Relaxed structures: amorphous La0.5Ta0.5O1.71N0.19 on 4H-SiC

The learned potential PET-MAD made the insulator by melting and quenching. DFT then relaxed each cell, the stacks only partly.

A periodic stack with two interfaces, and hydrogen caps where the channel is cut (C120H24La15N6O63Si120Ta15), relaxed in r2SCAN:
363
Lattice="9.2284 5.328 0 -9.2284 5.328 0 0 0 44.5416" pbc="T T T"
Si -4.581 2.693 0.048
Si 6.133 5.29 0.041
Si -0.056 10.616 -0.001
Si -1.529 2.635 0.472
C 0.024 1.756 0.606
C -1.559 4.426 0.636
C 1.541 4.42 0.579
C 4.598 4.433 0.634
C -4.616 4.454 0.633
C -6.167 7.071 0.594
C -3.094 7.109 0.587
C -0.056 7.064 0.579
C 3.067 7.131 0.586
C 1.494 9.747 0.604
C 7.665 4.428 0.668
C 6.15 7.072 0.687
Si 1.547 4.436 2.478
Si 4.611 4.431 2.504
Si -4.62 4.452 2.505
Si -6.151 7.101 2.476
Si -3.084 7.106 2.483
Si -0.009 7.097 2.482
Si 3.069 7.114 2.49
Si -1.541 9.754 2.526
Si 1.529 9.759 2.49
Si 0.019 1.768 2.552
Si -1.543 4.448 2.558
Si 6.144 7.093 2.585
C -1.538 0.888 3.142
C 1.538 0.888 3.142
C -6.152 3.552 3.142
C -3.076 3.552 3.142
C 0 3.552 3.142
C 3.076 3.552 3.142
C 6.152 3.552 3.142
C -4.614 6.216 3.142
C -1.538 6.216 3.142
C 1.538 6.216 3.142
C 4.614 6.216 3.142
C 0 8.88 3.142
Si -1.538 0.888 5.036
Si 1.538 0.888 5.036
Si -6.152 3.552 5.036
Si -3.076 3.552 5.036
Si 0 3.552 5.036
Si 3.076 3.552 5.036
Si 6.152 3.552 5.036
Si -4.614 6.216 5.036
Si -1.538 6.216 5.036
Si 1.538 6.216 5.036
Si 4.614 6.216 5.036
Si 0 8.88 5.036
C -3.076 1.776 5.666
C 0 1.776 5.666
C 3.076 1.776 5.666
C -7.69 4.44 5.666
C -4.614 4.44 5.666
C -1.538 4.44 5.666
C 1.538 4.44 5.666
C 4.614 4.44 5.666
C 7.69 4.44 5.666
C -3.076 7.104 5.666
C 0 7.104 5.666
C 3.076 7.104 5.666
Si -3.076 1.776 7.554
Si 0 1.776 7.554
Si 3.076 1.776 7.554
Si -7.69 4.44 7.554
Si -4.614 4.44 7.554
Si -1.538 4.44 7.554
Si 1.538 4.44 7.554
Si 4.614 4.44 7.554
Si 7.69 4.44 7.554
Si -3.076 7.104 7.554
Si 0 7.104 7.554
Si 3.076 7.104 7.554
C 0 0 8.178
C -4.614 2.664 8.178
C -1.538 2.664 8.178
C 1.538 2.664 8.178
C 4.614 2.664 8.178
C -6.152 5.328 8.178
C -3.076 5.328 8.178
C 0 5.328 8.178
C 3.076 5.328 8.178
C 6.152 5.328 8.178
C -1.538 7.992 8.178
C 1.538 7.992 8.178
Si 0 0 10.071
Si -4.614 2.664 10.071
Si -1.538 2.664 10.071
Si 1.538 2.664 10.071
Si 4.614 2.664 10.071
Si -6.152 5.328 10.071
Si -3.076 5.328 10.071
Si 0 5.328 10.071
Si 3.076 5.328 10.071
Si 6.152 5.328 10.071
Si -1.538 7.992 10.071
Si 1.538 7.992 10.071
C -3.076 1.776 10.702
C 0 1.776 10.702
C 3.076 1.776 10.702
C -7.69 4.44 10.702
C -4.614 4.44 10.702
C -1.538 4.44 10.702
C 1.538 4.44 10.702
C 4.614 4.44 10.702
C 7.69 4.44 10.702
C -3.076 7.104 10.702
C 0 7.104 10.702
C 3.076 7.104 10.702
H -3.076 1.776 11.772
H 0 1.776 11.772
H 3.076 1.776 11.772
H -7.69 4.44 11.772
H -4.614 4.44 11.772
H -1.538 4.44 11.772
H 1.538 4.44 11.772
H 4.614 4.44 11.772
H 7.69 4.44 11.772
H -3.076 7.104 11.772
H 0 7.104 11.772
H 3.076 7.104 11.772
H -3.076 1.776 15.632
H 0 1.776 15.632
H 3.076 1.776 15.632
H -7.69 4.44 15.632
H -4.614 4.44 15.632
H -1.538 4.44 15.632
H 1.538 4.44 15.632
H 4.614 4.44 15.632
H 7.69 4.44 15.632
H -3.076 7.104 15.632
H 0 7.104 15.632
H 3.076 7.104 15.632
C -3.076 1.776 16.702
C 0 1.776 16.702
C 3.076 1.776 16.702
C -7.69 4.44 16.702
C -4.614 4.44 16.702
C -1.538 4.44 16.702
C 1.538 4.44 16.702
C 4.614 4.44 16.702
C 7.69 4.44 16.702
C -3.076 7.104 16.702
C 0 7.104 16.702
C 3.076 7.104 16.702
Si 0 0 17.333
Si -4.614 2.664 17.333
Si -1.538 2.664 17.333
Si 1.538 2.664 17.333
Si 4.614 2.664 17.333
Si -6.152 5.328 17.333
Si -3.076 5.328 17.333
Si 0 5.328 17.333
Si 3.076 5.328 17.333
Si 6.152 5.328 17.333
Si -1.538 7.992 17.333
Si 1.538 7.992 17.333
C 0 0 19.227
C -4.614 2.664 19.227
C -1.538 2.664 19.227
C 1.538 2.664 19.227
C 4.614 2.664 19.227
C -6.152 5.328 19.227
C -3.076 5.328 19.227
C 0 5.328 19.227
C 3.076 5.328 19.227
C 6.152 5.328 19.227
C -1.538 7.992 19.227
C 1.538 7.992 19.227
Si -3.076 1.776 19.85
Si 0 1.776 19.85
Si 3.076 1.776 19.85
Si -7.69 4.44 19.85
Si -4.614 4.44 19.85
Si -1.538 4.44 19.85
Si 1.538 4.44 19.85
Si 4.614 4.44 19.85
Si 7.69 4.44 19.85
Si -3.076 7.104 19.85
Si 0 7.104 19.85
Si 3.076 7.104 19.85
C -3.076 1.776 21.738
C 0 1.776 21.738
C 3.076 1.776 21.738
C -7.69 4.44 21.738
C -4.614 4.44 21.738
C -1.538 4.44 21.738
C 1.538 4.44 21.738
C 4.614 4.44 21.738
C 7.69 4.44 21.738
C -3.076 7.104 21.738
C 0 7.104 21.738
C 3.076 7.104 21.738
Si -1.538 0.888 22.368
Si 1.538 0.888 22.368
Si -6.152 3.552 22.368
Si -3.076 3.552 22.368
Si 0 3.552 22.368
Si 3.076 3.552 22.368
Si 6.152 3.552 22.368
Si -4.614 6.216 22.368
Si -1.538 6.216 22.368
Si 1.538 6.216 22.368
Si 4.614 6.216 22.368
Si 0 8.88 22.368
C -1.538 0.888 24.262
C 1.538 0.888 24.262
C -6.152 3.552 24.262
C -3.076 3.552 24.262
C 0 3.552 24.262
C 3.076 3.552 24.262
C 6.152 3.552 24.262
C -4.614 6.216 24.262
C -1.538 6.216 24.262
C 1.538 6.216 24.262
C 4.614 6.216 24.262
C 0 8.88 24.262
Si -3.066 1.776 24.889
Si 0.001 1.783 24.876
Si 3.077 1.779 24.906
Si -4.616 4.442 24.884
Si -1.526 4.442 24.879
Si 1.545 4.441 24.895
Si 4.616 4.422 24.927
Si 7.683 4.444 24.893
Si -3.076 7.112 24.906
Si 0 7.103 24.887
Si 3.082 7.107 24.887
Si 1.537 9.765 24.884
C 0.018 1.802 26.742
C -3.047 1.788 26.774
C 3.072 1.777 26.809
C -4.606 4.461 26.778
C -1.497 4.453 26.755
C 1.569 4.454 26.792
C 7.679 4.464 26.771
C -3.059 7.121 26.805
C 0.011 7.111 26.767
C 3.105 7.123 26.778
C 1.534 9.765 26.766
C 4.623 4.395 26.859
Si -3.033 5.34 27.331
Si -0.009 0.033 27.354
Si -4.575 2.686 27.362
Si -1.492 2.68 27.399
Si 1.537 2.673 27.402
Si -6.174 5.326 27.39
Si 0.036 5.345 27.393
Si 3.111 5.344 27.412
Si 6.15 5.342 27.424
Si -1.511 8.03 27.418
Si 1.544 7.997 27.366
Si -4.614 7.908 27.543
O -0.036 0.15 28.944
O -4.404 2.704 29.028
O -6.25 5.314 29.03
O -2.961 5.258 28.964
O 1.506 7.91 29.024
O -1.431 8.103 29.028
O 1.427 2.717 29.057
N -1.43 2.845 29.136
O 0.193 5.359 29.069
O 3.132 5.533 29.055
O 5.976 5.487 29.057
O -4.669 7.556 29.182
Ta -2.875 3.643 30.167
Ta 1.505 6.385 30.279
Ta 0.162 3.251 30.418
Ta 4.805 6.27 30.37
Ta -5.547 6.256 30.575
La 0.385 9.742 30.721
La -2.11 6.946 30.8
O 3.094 6.928 31.11
O -4.068 5.282 31.186
O -1.431 4.306 31.285
O 1.547 4.572 31.253
O 0.244 7.237 31.336
N -3.391 2.194 31.367
O 0.226 1.859 31.532
O 4.782 4.786 31.613
O -6.807 5.297 31.65
O -1.803 9.54 31.607
O 3.45 2.366 31.814
Ta 3.089 4.362 32.706
O -2.76 7.504 33.033
Ta 6.36 4.105 33.118
La -3.024 2.991 33.647
O 3.129 5.912 33.582
O 1.768 3.417 33.806
La -6.79 6.468 33.771
O 4.505 3.777 33.986
O 6.203 5.926 34.037
O 0.085 5.329 34.403
O -1.481 9.215 34.44
O -2.927 5.141 34.748
O -1.121 2.81 34.894
La -1.383 6.93 34.941
O 1.53 9.723 34.858
O -4.878 3.447 35.272
Ta 0.51 3.794 35.335
La 8.243 5.781 35.64
O -5.337 6.524 35.591
O 1.025 1.794 35.718
La 4.334 5.592 35.666
O 2.234 6.907 35.75
Ta 2.54 8.7 35.999
Ta -4.042 5.304 36.235
O 2.022 4.129 36.574
O 6.335 6.392 36.807
O -0.531 4.683 37.08
N -2.885 6.681 37.087
O -5.822 4.771 37.347
O 1.266 8.52 37.526
La 2.472 1.893 37.602
N -1.762 9.243 37.726
N -3.308 4.147 37.86
O 3.729 7.346 37.853
O 4.42 3.411 38.059
La 1.631 5.995 38.066
O 0.176 0.503 38.241
Ta -1.805 5.414 38.378
La -2.031 1.917 38.636
Ta -3.13 8.218 38.596
Ta -0.094 9.311 38.607
Ta -4.994 3.527 38.77
O -0.398 6.838 38.822
O -2.785 6.651 39.721
O 2.302 2.127 39.875
O -1.356 4.279 39.901
O -6.315 4.071 40.002
O -3.895 2.69 40.126
O 2.225 5.809 40.236
O 6.049 3.991 40.362
N -0.268 9.191 40.523
O -1.565 1.082 40.827
La 3.31 3.718 41.266
La -7.684 5.793 41.315
La -0.595 6.719 41.332
Ta 7.426 4.673 41.569
La 3.171 7.483 41.613
La -2.256 3.373 41.889
O 1.556 2.526 42.799
O -1.63 8.246 42.843
O 4.529 2.72 42.876
O -6.227 5.092 42.888
O -0.158 5.077 42.87
O -2.929 5.274 42.881
O 8.983 5.331 42.919
O 3.133 5.418 42.904
O 1.304 7.866 42.866
O -4.272 2.671 42.992
O 6.218 5.346 42.954
Si 1.571 2.643 44.422
Si 4.582 2.654 44.47
Si -6.176 5.283 44.488
Si -0.003 5.267 44.478
Si 3.084 5.338 44.52
Si -3.106 5.351 44.488
Si -1.586 8.019 44.496
Si 1.462 7.97 44.492
